Relaxed structures from a DFT study of As on Si's site at the coherent twin boundary on (111) in SiC (F-43m)

They can include metastable forms and reference structures, such as a clean host or a free molecule. Learned potentials proposed many of the starting structures, and made any amorphous part.

A guest at one site (AsC168Si167, charge +1), relaxed in r2SCAN:
336
Lattice="9.2414 -5.3355 0 0 10.671 0 0 0 35.2273" pbc="T T T"
C 4.622 -2.668 1.878
C 7.702 -2.668 1.878
C 0.001 -0.001 1.878
C 3.082 -0.001 1.878
C 6.162 -0.001 1.878
C 1.541 2.667 1.878
C 4.622 2.667 1.878
C 7.702 2.667 1.878
C 0.001 5.335 1.878
C 3.082 5.335 1.878
C 6.162 5.335 1.878
C 1.541 8.003 1.878
Si 6.162 -3.558 2.5
Si 1.541 -0.89 2.5
Si 4.622 -0.89 2.5
Si 7.702 -0.89 2.5
Si 0.001 1.778 2.5
Si 3.082 1.778 2.5
Si 6.162 1.778 2.5
Si 1.541 4.446 2.5
Si 4.622 4.446 2.5
Si 7.702 4.446 2.5
Si 0.001 7.113 2.5
Si 3.082 7.113 2.5
C 6.162 -3.558 4.393
C 1.541 -0.89 4.393
C 4.622 -0.89 4.393
C 7.702 -0.89 4.393
C 0.001 1.778 4.393
C 3.082 1.778 4.394
C 6.162 1.778 4.393
C 1.541 4.446 4.393
C 4.622 4.446 4.393
C 7.702 4.446 4.393
C 0.001 7.113 4.393
C 3.082 7.113 4.393
Si 7.702 -4.447 5.013
Si 3.082 -1.78 5.013
Si 6.162 -1.779 5.013
Si 1.541 0.888 5.012
Si 4.622 0.888 5.012
Si 7.702 0.889 5.013
Si 0.001 3.556 5.013
Si 3.082 3.557 5.012
Si 6.162 3.556 5.013
Si 1.541 6.224 5.013
Si 4.622 6.224 5.013
Si 0.001 8.892 5.013
C 7.702 -4.447 6.907
C 3.081 -1.78 6.907
C 6.162 -1.78 6.907
C 1.541 0.888 6.908
C 4.622 0.888 6.908
C 7.703 0.889 6.907
C 0.001 3.557 6.907
C 3.081 3.557 6.908
C 6.162 3.557 6.907
C 1.541 6.225 6.907
C 4.622 6.224 6.907
C 0.001 8.891 6.907
Si 4.622 -2.668 7.532
Si 7.702 -2.669 7.532
Si 3.081 -0.002 7.527
Si 6.164 -0.002 7.529
Si 1.54 2.668 7.527
Si 4.623 2.668 7.527
Si 7.702 2.667 7.532
Si 0.001 5.335 7.532
Si 3.081 5.337 7.529
Si 6.162 5.335 7.532
Si 9.24 5.334 7.529
Si 1.541 8.003 7.532
C 4.621 -2.668 9.432
C 7.702 -2.669 9.432
C 3.081 -0.002 9.431
C 6.165 -0.002 9.432
C 1.54 2.668 9.431
C 4.622 2.668 9.431
C 7.702 2.667 9.432
C 0.001 5.335 9.432
C 3.081 5.339 9.432
C 6.161 5.335 9.432
C 9.239 5.333 9.432
C 1.541 8.003 9.432
Si 1.536 0.886 10.023
Si 4.626 0.886 10.023
Si 3.081 3.562 10.023
Si 7.699 -4.446 10.052
Si 6.162 -1.782 10.052
Si 9.238 -1.777 10.052
Si 7.704 0.89 10.052
Si 6.165 3.558 10.052
Si 1.539 6.226 10.052
Si 4.623 6.226 10.052
Si 0 8.89 10.052
Si 3.081 8.888 10.052
C 6.164 -1.78 11.944
C 1.507 0.87 11.931
C 4.654 0.87 11.931
C 7.704 0.887 11.944
C -0.001 3.557 11.946
C 3.081 3.595 11.931
C 6.162 3.557 11.946
C 9.239 3.556 11.944
C 1.541 6.227 11.944
C 4.621 6.227 11.944
C 7.7 6.223 11.944
C 3.081 8.891 11.946
Si 6.161 -3.557 12.578
Si 9.215 -3.547 12.584
Si 4.625 -0.919 12.584
Si 7.699 -0.888 12.579
As 3.081 1.778 12.576
Si 6.188 1.789 12.584
Si 7.704 4.447 12.579
Si 1.517 4.464 12.584
Si 4.644 4.464 12.584
Si 0 7.114 12.578
Si 3.081 7.111 12.579
Si 1.536 9.752 12.584
C 6.161 -3.557 14.462
C 9.24 -3.557 14.463
C 4.621 -0.891 14.463
C 7.7 -0.889 14.463
C 3.081 1.778 14.503
C 6.162 1.779 14.463
C 1.54 4.447 14.463
C 4.622 4.447 14.463
C 7.702 4.447 14.463
C 0 7.114 14.462
C 3.081 7.113 14.463
C 1.54 9.781 14.463
Si 7.697 -2.666 15.1
Si 3.081 -0.027 15.112
Si 6.163 -0.001 15.1
Si 9.237 0.003 15.1
Si 1.517 2.681 15.112
Si 4.644 2.681 15.112
Si 7.706 2.67 15.1
Si 3.08 5.338 15.1
Si 6.165 5.338 15.1
Si 9.239 5.334 15.1
Si 1.54 7.998 15.1
Si 4.621 7.998 15.1
C 4.621 -2.668 16.979
C 7.701 -2.668 16.979
C 0 0 16.979
C 3.08 0.001 16.982
C 6.161 0 16.979
C 1.541 2.668 16.982
C 4.62 2.668 16.982
C 7.701 2.668 16.979
C 0 5.336 16.979
C 3.08 5.335 16.979
C 6.161 5.336 16.979
C 1.54 8.003 16.979
Si 7.701 -4.446 17.615
Si 6.161 -1.779 17.615
Si 9.238 -1.777 17.617
Si 1.538 0.888 17.617
Si 4.623 0.888 17.617
Si 7.701 0.89 17.615
Si 3.08 3.56 17.617
Si 6.164 3.559 17.617
Si 1.54 6.225 17.615
Si 4.621 6.225 17.615
Si 0 8.892 17.615
Si 3.08 8.889 17.617
C 7.701 -4.446 19.494
C 3.08 -1.778 19.495
C 6.161 -1.778 19.494
C 1.54 0.889 19.495
C 4.621 0.889 19.495
C 7.701 0.889 19.494
C 0 3.557 19.495
C 3.08 3.557 19.495
C 6.161 3.557 19.495
C 1.54 6.225 19.494
C 4.621 6.225 19.494
C 0 8.893 19.494
Si 6.161 -3.557 20.128
Si 1.54 -0.889 20.129
Si 4.621 -0.889 20.129
Si 7.701 -0.889 20.129
Si 0 1.779 20.129
Si 3.08 1.779 20.129
Si 6.161 1.779 20.129
Si 1.54 4.447 20.129
Si 4.621 4.447 20.129
Si 7.702 4.447 20.129
Si 0 7.114 20.129
Si 3.08 7.114 20.129
C 6.161 -3.557 22.009
C 1.54 -0.889 22.009
C 4.621 -0.889 22.009
C 7.701 -0.889 22.009
C 0 1.779 22.009
C 3.081 1.779 22.009
C 6.161 1.779 22.009
C 1.54 4.446 22.009
C 4.621 4.446 22.009
C 7.701 4.447 22.009
C 0 7.114 22.009
C 3.081 7.114 22.009
Si 4.621 -2.668 22.641
Si 7.701 -2.668 22.641
Si 0 0 22.641
Si 3.081 0 22.641
Si 6.161 0 22.641
Si 1.54 2.668 22.641
Si 4.621 2.668 22.641
Si 7.701 2.668 22.641
Si 0 5.336 22.641
Si 3.081 5.336 22.641
Si 6.161 5.336 22.641
Si 1.54 8.003 22.641
C 4.621 -2.668 24.523
C 7.702 -2.668 24.523
C 0 0 24.523
C 3.081 0 24.523
C 6.161 0 24.523
C 1.541 2.668 24.523
C 4.621 2.668 24.523
C 7.702 2.668 24.523
C 0 5.336 24.523
C 3.081 5.336 24.523
C 6.161 5.336 24.523
C 1.541 8.003 24.523
Si 7.702 -4.446 25.158
Si 3.081 -1.778 25.158
Si 6.161 -1.778 25.158
Si 1.541 0.889 25.158
Si 4.621 0.889 25.158
Si 7.702 0.889 25.158
Si 0 3.557 25.158
Si 3.081 3.557 25.158
Si 6.161 3.557 25.158
Si 1.541 6.225 25.158
Si 4.621 6.225 25.158
Si 0 8.893 25.158
C 7.702 -4.446 27.048
C 3.081 -1.778 27.048
C 6.162 -1.778 27.048
C 1.541 0.889 27.048
C 4.621 0.889 27.048
C 7.702 0.889 27.048
C 0.001 3.557 27.048
C 3.081 3.557 27.048
C 6.162 3.557 27.048
C 1.541 6.225 27.048
C 4.621 6.225 27.048
C 0.001 8.893 27.048
Si 4.621 -2.668 27.675
Si 7.702 -2.668 27.675
Si 0.001 0 27.675
Si 3.081 0 27.675
Si 6.162 0 27.675
Si 1.541 2.668 27.675
Si 4.621 2.668 27.675
Si 7.702 2.668 27.675
Si 0.001 5.336 27.675
Si 3.081 5.336 27.675
Si 6.162 5.336 27.675
Si 1.541 8.003 27.675
C 4.622 -2.668 29.56
C 7.702 -2.668 29.56
C 0.001 0 29.56
C 3.081 0 29.56
C 6.162 0 29.56
C 1.541 2.668 29.56
C 4.622 2.668 29.56
C 7.702 2.668 29.56
C 0.001 5.335 29.56
C 3.081 5.335 29.56
C 6.162 5.335 29.56
C 1.541 8.003 29.56
Si 6.162 -3.557 30.188
Si 1.541 -0.889 30.188
Si 4.622 -0.889 30.188
Si 7.702 -0.889 30.188
Si 0.001 1.778 30.188
Si 3.081 1.778 30.188
Si 6.162 1.778 30.188
Si 1.541 4.446 30.188
Si 4.622 4.446 30.188
Si 7.702 4.446 30.188
Si 0.001 7.114 30.188
Si 3.081 7.114 30.188
C 6.162 -3.557 32.075
C 1.541 -0.89 32.075
C 4.622 -0.89 32.075
C 7.702 -0.89 32.075
C 0.001 1.778 32.075
C 3.081 1.778 32.075
C 6.162 1.778 32.075
C 1.541 4.446 32.075
C 4.622 4.446 32.075
C 7.702 4.446 32.075
C 0.001 7.114 32.075
C 3.081 7.114 32.075
Si 7.702 -4.447 32.701
Si 3.081 -1.779 32.701
Si 6.162 -1.779 32.701
Si 1.541 0.889 32.701
Si 4.622 0.889 32.701
Si 7.702 0.889 32.701
Si 0.001 3.557 32.701
Si 3.081 3.557 32.701
Si 6.162 3.557 32.701
Si 1.541 6.224 32.701
Si 4.622 6.224 32.701
Si 0.001 8.892 32.701
C 7.702 -4.447 34.59
C 3.082 -1.779 34.59
C 6.162 -1.779 34.59
C 1.541 0.889 34.59
C 4.622 0.889 34.59
C 7.702 0.889 34.59
C 0.001 3.557 34.59
C 3.082 3.557 34.59
C 6.162 3.557 34.59
C 1.541 6.224 34.59
C 4.622 6.224 34.59
C 0.001 8.892 34.59
Si 4.622 -2.668 35.214
Si 7.702 -2.668 35.214
Si 0.001 0 35.214
Si 3.082 0 35.214
Si 6.162 0 35.214
Si 1.541 2.667 35.214
Si 4.622 2.667 35.214
Si 7.702 2.667 35.214
Si 0.001 5.335 35.214
Si 3.082 5.335 35.214
Si 6.162 5.335 35.214
Si 1.541 8.003 35.214

A guest at one site (AsC168Si167, charge +1), relaxed in r2SCAN:
336
Lattice="9.2414 -5.3355 0 0 10.671 0 0 0 35.2273" pbc="T T T"
C 4.621 -2.668 1.878
C 7.702 -2.668 1.878
C 0.001 0 1.878
C 3.081 0 1.878
C 6.161 0 1.878
C 1.541 2.667 1.878
C 4.621 2.667 1.878
C 7.702 2.667 1.878
C 0.001 5.335 1.878
C 3.081 5.335 1.878
C 6.161 5.335 1.878
C 1.541 8.003 1.878
Si 6.161 -3.557 2.502
Si 1.541 -0.89 2.502
Si 4.621 -0.89 2.502
Si 7.702 -0.89 2.502
Si 0.001 1.778 2.502
Si 3.081 1.778 2.502
Si 6.162 1.778 2.502
Si 1.541 4.446 2.502
Si 4.621 4.446 2.502
Si 7.702 4.446 2.502
Si 0.001 7.114 2.502
Si 3.081 7.114 2.502
C 6.161 -3.557 4.393
C 1.541 -0.89 4.394
C 4.621 -0.89 4.393
C 7.702 -0.89 4.393
C 0 1.778 4.394
C 3.081 1.778 4.393
C 6.161 1.778 4.393
C 1.541 4.446 4.393
C 4.621 4.446 4.393
C 7.702 4.446 4.393
C 0 7.113 4.393
C 3.081 7.114 4.393
Si 7.702 -4.447 5.015
Si 3.081 -1.779 5.015
Si 6.161 -1.779 5.015
Si 1.541 0.889 5.015
Si 4.621 0.889 5.015
Si 7.702 0.889 5.015
Si 0 3.557 5.015
Si 3.081 3.557 5.015
Si 6.161 3.556 5.015
Si 1.541 6.224 5.015
Si 4.621 6.224 5.015
Si 0 8.892 5.015
C 7.701 -4.447 6.907
C 3.081 -1.779 6.908
C 6.161 -1.779 6.907
C 1.541 0.889 6.907
C 4.621 0.889 6.907
C 7.702 0.889 6.907
C 0 3.557 6.908
C 3.081 3.557 6.907
C 6.161 3.556 6.907
C 1.541 6.224 6.907
C 4.621 6.224 6.907
C 0 8.892 6.907
Si 4.621 -2.668 7.532
Si 7.701 -2.668 7.532
Si 0 0 7.531
Si 3.081 -0.001 7.532
Si 6.161 0 7.533
Si 1.541 2.668 7.532
Si 4.621 2.667 7.532
Si 7.701 2.667 7.532
Si 0 5.335 7.532
Si 3.081 5.335 7.533
Si 6.161 5.335 7.532
Si 1.541 8.002 7.532
C 4.622 -2.669 9.432
C 7.702 -2.668 9.432
C 0 0 9.431
C 3.081 -0.001 9.432
C 6.161 0 9.432
C 1.541 2.668 9.432
C 4.62 2.667 9.432
C 7.701 2.667 9.432
C 0 5.336 9.432
C 3.081 5.335 9.432
C 6.161 5.335 9.432
C 1.541 8.003 9.432
Si 7.701 -4.446 10.044
Si 3.083 -1.78 10.046
Si 6.161 -1.778 10.05
Si 1.542 0.889 10.044
Si 4.622 0.889 10.05
Si 7.701 0.888 10.05
Si 0 3.558 10.046
Si 3.081 3.557 10.05
Si 6.16 3.556 10.046
Si 1.541 6.224 10.05
Si 4.621 6.224 10.05
Si 0 8.891 10.044
C 7.701 -4.446 11.944
C 3.084 -1.781 11.944
C 6.161 -1.779 11.945
C 1.541 0.889 11.944
C 4.621 0.889 11.945
C 7.701 0.889 11.945
C 0 3.56 11.944
C 3.081 3.557 11.945
C 6.158 3.555 11.944
C 1.541 6.225 11.945
C 4.621 6.224 11.945
C 0 8.891 11.944
Si 1.546 -0.892 12.539
Si 0 1.784 12.539
Si 7.697 4.443 12.539
Si 6.158 -3.555 12.567
Si 4.623 -0.888 12.567
Si 7.699 -0.888 12.567
Si 3.084 1.78 12.567
Si 6.161 1.776 12.567
Si 1.543 4.447 12.567
Si 4.619 4.447 12.567
Si 0 7.11 12.567
Si 3.081 7.111 12.567
C 1.574 -0.909 14.448
C 0 1.816 14.448
C 7.668 4.427 14.448
C 6.16 -3.557 14.461
C 4.623 -0.891 14.46
C 7.702 -0.887 14.46
C 3.082 1.779 14.461
C 6.159 1.777 14.46
C 1.54 4.448 14.46
C 4.619 4.444 14.46
C 0 7.112 14.461
C 3.083 7.113 14.46
Si 4.618 -2.667 15.094
Si 7.679 -2.65 15.099
As 0 0 15.092
Si 3.108 0.011 15.099
Si 6.161 0 15.093
Si 7.697 2.639 15.099
Si 1.564 2.686 15.099
Si 4.624 2.669 15.094
Si 0 5.332 15.095
Si 3.081 5.335 15.093
Si 6.134 5.346 15.099
Si 1.545 7.974 15.099
C 4.62 -2.667 16.978
C 7.701 -2.667 16.979
C 0 0 17.019
C 3.082 0 16.979
C 6.162 0 16.978
C 1.541 2.668 16.979
C 4.622 2.668 16.978
C 7.701 2.667 16.979
C 0 5.334 16.978
C 3.081 5.335 16.978
C 6.16 5.336 16.979
C 1.541 8.002 16.979
Si 7.678 -4.433 17.628
Si 3.083 -1.78 17.616
Si 6.157 -1.776 17.616
Si 1.564 0.903 17.628
Si 4.626 0.891 17.616
Si 7.701 0.884 17.616
Si 0 3.559 17.616
Si 3.085 3.56 17.616
Si 6.159 3.556 17.615
Si 1.541 6.219 17.615
Si 4.616 6.227 17.616
Si 0.001 8.865 17.627
C 7.702 -4.446 19.498
C 3.081 -1.778 19.494
C 6.161 -1.778 19.495
C 1.54 0.889 19.498
C 4.622 0.889 19.495
C 7.702 0.889 19.495
C 0.001 3.557 19.494
C 3.081 3.557 19.495
C 6.162 3.557 19.494
C 1.541 6.225 19.495
C 4.621 6.225 19.495
C 0.001 8.893 19.498
Si 6.158 -3.555 20.132
Si 1.543 -0.891 20.132
Si 4.621 -0.889 20.13
Si 7.701 -0.889 20.13
Si 0.001 1.781 20.132
Si 3.084 1.78 20.132
Si 6.162 1.778 20.13
Si 1.541 4.446 20.13
Si 4.621 4.447 20.13
Si 7.699 4.445 20.132
Si 0.001 7.11 20.132
Si 3.081 7.114 20.13
C 6.162 -3.557 22.01
C 1.541 -0.889 22.01
C 4.621 -0.889 22.01
C 7.702 -0.889 22.01
C 0.001 1.779 22.01
C 3.081 1.779 22.01
C 6.162 1.779 22.01
C 1.541 4.446 22.01
C 4.621 4.446 22.01
C 7.702 4.446 22.01
C 0.001 7.114 22.01
C 3.081 7.114 22.01
Si 4.621 -2.667 22.644
Si 7.702 -2.667 22.644
Si 0.001 0 22.644
Si 3.082 0 22.644
Si 6.162 0 22.643
Si 1.541 2.668 22.644
Si 4.622 2.668 22.644
Si 7.702 2.668 22.644
Si 0.001 5.335 22.644
Si 3.081 5.336 22.643
Si 6.161 5.335 22.644
Si 1.541 8.003 22.644
C 4.622 -2.668 24.524
C 7.702 -2.668 24.524
C 0.001 0 24.523
C 3.081 0 24.524
C 6.162 0 24.523
C 1.541 2.668 24.524
C 4.622 2.668 24.523
C 7.702 2.668 24.524
C 0.001 5.336 24.523
C 3.081 5.336 24.523
C 6.162 5.336 24.524
C 1.541 8.003 24.524
Si 7.702 -4.446 25.161
Si 3.081 -1.778 25.161
Si 6.162 -1.778 25.161
Si 1.541 0.889 25.161
Si 4.622 0.889 25.161
Si 7.702 0.889 25.161
Si 0.001 3.557 25.161
Si 3.081 3.557 25.161
Si 6.162 3.557 25.161
Si 1.541 6.225 25.161
Si 4.621 6.225 25.161
Si 0.001 8.893 25.161
C 7.702 -4.446 27.048
C 3.081 -1.779 27.048
C 6.162 -1.779 27.048
C 1.541 0.889 27.048
C 4.622 0.889 27.048
C 7.702 0.889 27.048
C 0.001 3.557 27.048
C 3.081 3.557 27.048
C 6.162 3.557 27.048
C 1.541 6.225 27.048
C 4.622 6.225 27.048
C 0.001 8.893 27.048
Si 4.622 -2.668 27.677
Si 7.702 -2.668 27.677
Si 0.001 0 27.677
Si 3.081 0 27.677
Si 6.162 0 27.677
Si 1.541 2.668 27.677
Si 4.622 2.668 27.677
Si 7.702 2.668 27.677
Si 0.001 5.336 27.677
Si 3.081 5.336 27.677
Si 6.162 5.336 27.677
Si 1.541 8.003 27.677
C 4.621 -2.668 29.561
C 7.702 -2.668 29.561
C 0.001 0 29.561
C 3.081 0 29.561
C 6.162 0 29.561
C 1.541 2.668 29.561
C 4.621 2.668 29.561
C 7.702 2.668 29.561
C 0.001 5.335 29.561
C 3.081 5.335 29.561
C 6.162 5.335 29.561
C 1.541 8.003 29.561
Si 6.162 -3.557 30.19
Si 1.541 -0.889 30.19
Si 4.622 -0.889 30.19
Si 7.702 -0.889 30.19
Si 0.001 1.778 30.19
Si 3.081 1.778 30.19
Si 6.162 1.778 30.19
Si 1.541 4.446 30.19
Si 4.621 4.446 30.19
Si 7.702 4.446 30.19
Si 0.001 7.114 30.19
Si 3.081 7.114 30.19
C 6.162 -3.557 32.076
C 1.541 -0.889 32.076
C 4.621 -0.889 32.076
C 7.702 -0.889 32.076
C 0.001 1.778 32.076
C 3.081 1.778 32.076
C 6.162 1.778 32.076
C 1.541 4.446 32.076
C 4.621 4.446 32.076
C 7.702 4.446 32.076
C 0.001 7.114 32.076
C 3.081 7.114 32.076
Si 7.702 -4.446 32.703
Si 3.081 -1.779 32.703
Si 6.162 -1.779 32.703
Si 1.541 0.889 32.703
Si 4.621 0.889 32.703
Si 7.702 0.889 32.703
Si 0.001 3.557 32.703
Si 3.081 3.557 32.703
Si 6.162 3.557 32.703
Si 1.541 6.225 32.703
Si 4.621 6.225 32.703
Si 0.001 8.892 32.703
C 7.702 -4.447 34.591
C 3.081 -1.779 34.591
C 6.162 -1.779 34.591
C 1.541 0.889 34.591
C 4.621 0.889 34.591
C 7.702 0.889 34.591
C 0.001 3.557 34.591
C 3.081 3.557 34.591
C 6.162 3.557 34.591
C 1.541 6.224 34.591
C 4.621 6.224 34.591
C 0.001 8.892 34.591
Si 4.621 -2.668 35.216
Si 7.702 -2.668 35.216
Si 0.001 0 35.216
Si 3.081 0 35.216
Si 6.162 0 35.216
Si 1.541 2.667 35.216
Si 4.621 2.667 35.216
Si 7.702 2.667 35.216
Si 0.001 5.335 35.216
Si 3.081 5.335 35.216
Si 6.162 5.335 35.216
Si 1.541 8.003 35.216

A guest at one site (AsC168Si167, charge +1), relaxed in r2SCAN:
336
Lattice="9.2414 -5.3355 0 0 10.671 0 0 0 35.2273" pbc="T T T"
Si 7.697 -2.639 0
Si 3.108 -0.011 0
Si 7.678 2.65 0
Si 1.545 2.697 0
Si 6.134 5.325 0
Si 1.563 7.985 0
C 4.622 -2.668 1.879
C 7.701 -2.667 1.88
C 0 0 1.92
C 3.082 0 1.88
C 6.161 0 1.879
C 1.541 2.669 1.88
C 4.62 2.667 1.879
C 7.7 2.667 1.88
C 0 5.337 1.879
C 3.08 5.336 1.879
C 6.16 5.335 1.88
C 1.541 8.003 1.88
Si 6.159 -3.556 2.517
Si 1.564 -0.903 2.529
Si 4.625 -0.892 2.517
Si 7.701 -0.884 2.517
Si 0 1.805 2.529
Si 3.083 1.78 2.517
Si 6.157 1.776 2.517
Si 4.616 4.444 2.517
Si 7.678 4.433 2.529
Si 1.541 4.452 2.517
Si 0 7.112 2.517
Si 3.085 7.111 2.517
C 6.161 -3.557 4.396
C 1.54 -0.889 4.399
C 4.621 -0.889 4.396
C 7.701 -0.889 4.396
C 0 1.778 4.399
C 3.08 1.779 4.396
C 6.161 1.778 4.396
C 1.54 4.447 4.396
C 4.62 4.446 4.396
C 7.701 4.446 4.399
C 0 7.114 4.396
C 3.081 7.114 4.396
Si 7.699 -4.445 5.033
Si 3.084 -1.78 5.033
Si 6.161 -1.778 5.031
Si 1.543 0.891 5.033
Si 4.621 0.889 5.031
Si 7.701 0.889 5.031
Si 0 3.561 5.033
Si 3.08 3.557 5.031
Si 6.158 3.555 5.033
Si 1.541 6.225 5.031
Si 4.621 6.224 5.031
Si 0 8.89 5.033
C 7.701 -4.446 6.91
C 3.08 -1.778 6.911
C 6.161 -1.778 6.91
C 1.54 0.889 6.91
C 4.62 0.889 6.91
C 7.701 0.889 6.91
C 0 3.557 6.911
C 3.08 3.557 6.91
C 6.161 3.557 6.911
C 1.54 6.225 6.91
C 4.621 6.225 6.91
C 0 8.893 6.91
Si 4.621 -2.668 7.549
Si 7.701 -2.667 7.549
Si 0 0 7.549
Si 3.081 0 7.549
Si 6.161 0 7.549
Si 1.54 2.668 7.549
Si 4.62 2.668 7.549
Si 7.701 2.667 7.549
Si 0 5.336 7.549
Si 3.08 5.336 7.549
Si 6.16 5.336 7.549
Si 1.54 8.003 7.549
C 4.62 -2.667 9.435
C 7.701 -2.667 9.435
C 0 0 9.435
C 3.08 0 9.435
C 6.161 0 9.435
C 1.54 2.668 9.435
C 4.62 2.668 9.435
C 7.701 2.668 9.435
C 0 5.336 9.435
C 3.08 5.336 9.435
C 6.161 5.336 9.435
C 1.54 8.004 9.435
Si 7.701 -4.446 10.066
Si 3.08 -1.778 10.066
Si 6.161 -1.778 10.066
Si 1.54 0.89 10.066
Si 4.62 0.89 10.066
Si 7.701 0.889 10.066
Si 0 3.557 10.066
Si 3.08 3.557 10.066
Si 6.161 3.557 10.066
Si 1.54 6.225 10.066
Si 4.62 6.225 10.066
Si 0 8.893 10.066
C 7.701 -4.446 11.948
C 3.08 -1.778 11.948
C 6.16 -1.778 11.947
C 1.54 0.89 11.948
C 4.62 0.89 11.948
C 7.701 0.89 11.947
C 0 3.557 11.948
C 3.08 3.557 11.948
C 6.161 3.557 11.948
C 1.54 6.225 11.948
C 4.62 6.225 11.948
C 0 8.893 11.948
Si 6.16 -3.557 12.578
Si 1.54 -0.889 12.579
Si 4.62 -0.889 12.579
Si 7.701 -0.889 12.578
Si 0 1.779 12.579
Si 3.08 1.779 12.579
Si 6.16 1.779 12.579
Si 1.54 4.447 12.579
Si 4.62 4.447 12.579
Si 7.701 4.447 12.579
Si 0 7.114 12.578
Si 3.08 7.114 12.579
C 6.16 -3.556 14.462
C 1.54 -0.889 14.462
C 4.62 -0.889 14.462
C 7.701 -0.889 14.462
C 0 1.779 14.462
C 3.08 1.779 14.462
C 6.16 1.779 14.462
C 1.54 4.447 14.462
C 4.62 4.447 14.462
C 7.701 4.447 14.462
C 0 7.115 14.462
C 3.08 7.115 14.462
Si 4.62 -2.667 15.091
Si 7.701 -2.667 15.091
Si 0 0.001 15.091
Si 3.08 0.001 15.091
Si 6.16 0.001 15.091
Si 1.54 2.668 15.091
Si 4.62 2.668 15.091
Si 7.701 2.668 15.091
Si -0.001 5.336 15.091
Si 3.08 5.336 15.091
Si 6.16 5.336 15.091
Si 1.54 8.004 15.091
C 4.62 -2.667 16.977
C 7.701 -2.667 16.977
C 0 0.001 16.977
C 3.08 0.001 16.977
C 6.16 0.001 16.977
C 1.54 2.668 16.977
C 4.62 2.668 16.977
C 7.701 2.668 16.977
C 0 5.336 16.977
C 3.08 5.336 16.977
C 6.16 5.336 16.977
C 1.54 8.004 16.977
Si 7.701 -4.446 17.604
Si 3.08 -1.778 17.604
Si 6.16 -1.778 17.604
Si 1.54 0.89 17.604
Si 4.62 0.89 17.604
Si 7.701 0.89 17.604
Si 0 3.558 17.604
Si 3.08 3.558 17.604
Si 6.16 3.558 17.604
Si 1.54 6.225 17.604
Si 4.62 6.225 17.604
Si 0 8.893 17.604
C 7.701 -4.446 19.492
C 3.08 -1.778 19.492
C 6.16 -1.778 19.492
C 1.54 0.89 19.492
C 4.62 0.89 19.492
C 7.701 0.89 19.492
C 0 3.558 19.492
C 3.08 3.558 19.492
C 6.16 3.558 19.492
C 1.54 6.225 19.492
C 4.62 6.225 19.492
C 0 8.893 19.492
Si 6.16 -3.556 20.117
Si 1.54 -0.889 20.117
Si 4.62 -0.889 20.117
Si 7.701 -0.889 20.117
Si 0 1.779 20.117
Si 3.08 1.779 20.117
Si 6.16 1.779 20.117
Si 1.54 4.447 20.117
Si 4.62 4.447 20.117
Si 7.701 4.447 20.117
Si 0 7.115 20.117
Si 3.08 7.115 20.117
C 6.161 -3.556 22.007
C 1.54 -0.889 22.007
C 4.62 -0.889 22.007
C 7.701 -0.889 22.007
C 0 1.779 22.007
C 3.08 1.779 22.007
C 6.161 1.779 22.007
C 1.54 4.447 22.007
C 4.62 4.447 22.007
C 7.701 4.447 22.007
C 0 7.115 22.007
C 3.08 7.115 22.007
Si 4.62 -2.667 22.63
Si 7.701 -2.667 22.63
Si 0 0.001 22.63
Si 3.08 0.001 22.63
Si 6.161 0.001 22.63
Si 1.54 2.668 22.63
Si 4.62 2.668 22.63
Si 7.701 2.668 22.63
Si 0 5.336 22.63
Si 3.08 5.336 22.63
Si 6.161 5.336 22.63
Si 1.54 8.004 22.63
C 4.62 -2.667 24.521
C 7.701 -2.667 24.521
C 0 0.001 24.521
C 3.08 0.001 24.521
C 6.161 0.001 24.521
C 1.54 2.669 24.521
C 4.62 2.668 24.521
C 7.701 2.668 24.521
C 0 5.336 24.521
C 3.08 5.336 24.521
C 6.161 5.336 24.521
C 1.54 8.004 24.521
Si 7.701 -4.446 25.147
Si 3.08 -1.778 25.147
Si 6.161 -1.778 25.147
Si 1.54 0.89 25.147
Si 4.621 0.89 25.147
Si 7.701 0.89 25.147
Si 0 3.558 25.147
Si 3.08 3.558 25.147
Si 6.161 3.558 25.147
Si 1.54 6.225 25.147
Si 4.62 6.225 25.147
Si 0 8.893 25.147
C 7.701 -4.446 27.045
C 3.08 -1.778 27.045
C 6.161 -1.778 27.045
C 1.54 0.89 27.045
C 4.621 0.89 27.045
C 7.701 0.89 27.045
C 0 3.557 27.045
C 3.081 3.558 27.045
C 6.161 3.558 27.045
C 1.54 6.225 27.045
C 4.62 6.225 27.045
C 0 8.893 27.045
Si 4.621 -2.667 27.663
Si 7.701 -2.667 27.662
Si 0 0.001 27.661
Si 3.081 0.001 27.662
Si 6.161 0.001 27.664
Si 1.54 2.669 27.662
Si 4.621 2.668 27.663
Si 7.701 2.668 27.662
Si 0 5.336 27.663
Si 3.08 5.336 27.664
Si 6.161 5.336 27.662
Si 1.54 8.003 27.662
C 4.62 -2.667 29.558
C 7.701 -2.667 29.557
C 0 0 29.557
C 3.081 0.001 29.557
C 6.161 0 29.558
C 1.541 2.668 29.557
C 4.621 2.669 29.558
C 7.701 2.668 29.557
C 0 5.335 29.558
C 3.081 5.336 29.558
C 6.161 5.336 29.557
C 1.54 8.003 29.557
Si 6.159 -3.556 30.175
Si 1.541 -0.889 30.172
Si 4.621 -0.889 30.178
Si 7.701 -0.888 30.178
Si 0 1.78 30.172
Si 3.082 1.78 30.175
Si 6.161 1.778 30.178
Si 1.541 4.447 30.178
Si 4.62 4.447 30.178
Si 7.7 4.446 30.172
Si 0 7.113 30.175
Si 3.081 7.114 30.178
C 6.158 -3.555 32.073
C 1.541 -0.889 32.073
C 4.621 -0.889 32.074
C 7.701 -0.889 32.074
C 0 1.78 32.073
C 3.084 1.781 32.073
C 6.161 1.779 32.074
C 1.54 4.446 32.074
C 4.621 4.447 32.074
C 7.701 4.446 32.073
C 0 7.111 32.073
C 3.08 7.114 32.074
Si 7.696 -4.443 32.668
Si 3.084 -1.78 32.695
Si 6.161 -1.776 32.695
Si 1.545 0.892 32.668
Si 4.623 0.888 32.695
Si 7.699 0.888 32.695
Si 0 3.561 32.695
Si 3.081 3.56 32.695
Si 6.158 3.555 32.695
Si 1.542 6.224 32.695
Si 4.619 6.224 32.695
Si 0 8.887 32.668
C 7.668 -4.427 34.576
C 3.082 -1.779 34.59
C 6.159 -1.778 34.588
C 1.574 0.908 34.576
C 4.623 0.891 34.588
C 7.702 0.887 34.588
C 0 3.559 34.59
C 3.083 3.558 34.588
C 6.16 3.557 34.59
C 1.54 6.223 34.588
C 4.619 6.226 34.588
C 0 8.854 34.576
Si 4.623 -2.669 35.223
As 0 0 35.22
Si 6.161 0 35.222
Si 4.618 2.666 35.223
Si 0 5.339 35.223
Si 3.081 5.336 35.222
